Relaxed structures: Fm-3m Cu(111) on Fm-3m CaF2(111)

7 cells of Cu(111) on 3 of CaF2(111), with [2-31] along [1-21]; the film is strained by −0.5% and −0.5% in the plane and +0.3% along its normal. The learned potential PET-MAD placed the film on the substrate, for up to three pairs of terminations. DFT then relaxed up to 6 Å on each side of the interface, with the rest of the substrate held and the rest of the film rigid, and the same atoms of each slab alone.

The interface (Ca18Cu42F36), relaxed in r2SCAN+rVV10:
96
Lattice="0 6.6465 0 -5.7561 -3.3233 0 0 0 43.2" pbc="T T F"
F -5.752 -3.321 6.731
F -3.833 0.002 6.731
F -1.914 3.325 6.731
Ca -5.754 1.106 7.54
Ca -1.917 1.106 7.54
Ca -3.835 4.429 7.54
F -5.752 -1.108 8.33
F -3.833 2.216 8.33
F -1.914 5.539 8.33
F -1.918 1.107 9.873
F -3.837 4.431 9.873
F 0 4.43 9.873
Ca -1.922 -1.108 10.657
Ca -3.841 2.215 10.657
Ca -0.004 2.215 10.657
F -3.837 -0.002 11.445
F -1.919 3.322 11.445
F 0 6.645 11.445
F -1.919 -1.108 13.016
F -3.837 2.216 13.016
F 0 2.215 13.016
Ca -3.837 0 13.8
Ca 0 0 13.8
Ca -1.919 3.323 13.8
F -3.837 -2.216 14.583
F -1.919 1.108 14.583
F 0 4.431 14.583
F -3.837 0 16.15
F 0 0 16.15
F -1.919 3.323 16.15
Ca -3.837 -2.216 16.933
Ca -1.919 1.108 16.933
Ca 0 4.431 16.933
F -1.919 -1.108 17.716
F -3.837 2.216 17.716
F 0 2.215 17.716
F -5.755 1.108 19.276
F -1.92 1.109 19.277
F -3.838 4.43 19.276
Ca -1.919 -1.108 20.057
Ca -3.838 2.215 20.056
Ca -0.001 2.215 20.057
F -3.836 -0.006 20.839
F -0.004 0.001 20.839
F -1.916 3.328 20.839
F -1.917 -1.105 22.397
F -3.838 2.214 22.372
F -0.002 2.214 22.39
Ca -3.837 -0.002 23.171
Ca -0.001 -0.001 23.174
Ca -1.918 3.325 23.171
F -5.728 1.11 23.929
F -1.941 1.132 23.934
F -3.845 4.404 23.923
Cu -4.914 1.226 26.305
Cu -2.424 1.696 26.29
Cu -4.076 3.616 26.303
Cu -5.723 -1.145 26.396
Cu -3.254 -0.663 26.423
Cu -0.784 -0.199 26.429
Cu -1.618 4.077 26.426
Cu -3.799 2.178 28.343
Cu -5.427 -2.569 28.41
Cu -4.633 -0.18 28.407
Cu -2.156 0.287 28.422
Cu -1.343 2.636 28.406
Cu -2.985 4.551 28.424
Cu -0.507 5.021 28.427
Cu -3.519 0.764 30.448
Cu -5.151 2.654 30.448
Cu -2.697 3.123 30.448
Cu -4.338 -1.611 30.458
Cu -1.043 1.227 30.457
Cu -0.232 3.601 30.458
Cu -1.871 5.504 30.461
Cu -5.708 -1.132 32.512
Cu -3.242 -0.657 32.512
Cu -0.775 -0.183 32.512
Cu -4.886 1.242 32.512
Cu -2.419 1.716 32.512
Cu -4.064 3.615 32.512
Cu -1.597 4.09 32.512
Cu -5.426 -2.555 34.55
Cu -4.603 -0.181 34.55
Cu -2.136 0.293 34.55
Cu -3.781 2.192 34.55
Cu -1.314 2.667 34.55
Cu -2.959 4.566 34.55
Cu -0.492 5.041 34.55
Cu -4.33 -1.606 36.585
Cu -3.508 0.768 36.585
Cu -1.041 1.243 36.585
Cu -5.152 2.667 36.585
Cu -2.685 3.142 36.585
Cu -0.218 3.616 36.585
Cu -1.863 5.515 36.585

The strained slab of Fm-3m Cu(111) alone (Cu42), relaxed in r2SCAN+rVV10:
42
Lattice="0 6.6465 0 -5.7561 -3.3233 0 0 0 24" pbc="T T F"
Cu -5.728 -1.149 6.873
Cu -3.261 -0.674 6.873
Cu -0.794 -0.199 6.873
Cu -4.906 1.225 6.872
Cu -2.439 1.7 6.873
Cu -4.083 3.599 6.872
Cu -1.617 4.074 6.873
Cu -5.45 -2.574 8.914
Cu -4.629 -0.2 8.914
Cu -2.161 0.274 8.914
Cu -3.806 2.173 8.913
Cu -1.339 2.648 8.914
Cu -2.984 4.547 8.914
Cu -0.517 5.022 8.914
Cu -4.346 -1.623 10.963
Cu -3.524 0.751 10.963
Cu -1.057 1.225 10.963
Cu -5.168 2.649 10.963
Cu -2.702 3.124 10.963
Cu -0.235 3.599 10.963
Cu -1.879 5.498 10.963
Cu -5.719 -1.14 13.019
Cu -3.252 -0.666 13.019
Cu -0.785 -0.191 13.019
Cu -4.896 1.233 13.019
Cu -2.43 1.708 13.019
Cu -4.074 3.607 13.019
Cu -1.607 4.082 13.019
Cu -5.436 -2.564 15.058
Cu -4.614 -0.19 15.058
Cu -2.147 0.285 15.058
Cu -3.791 2.184 15.058
Cu -1.325 2.658 15.058
Cu -2.969 4.558 15.058
Cu -0.502 5.032 15.058
Cu -4.34 -1.614 17.093
Cu -3.518 0.759 17.093
Cu -1.051 1.234 17.093
Cu -5.162 2.658 17.093
Cu -2.696 3.133 17.093
Cu -0.229 3.608 17.093
Cu -1.873 5.507 17.093
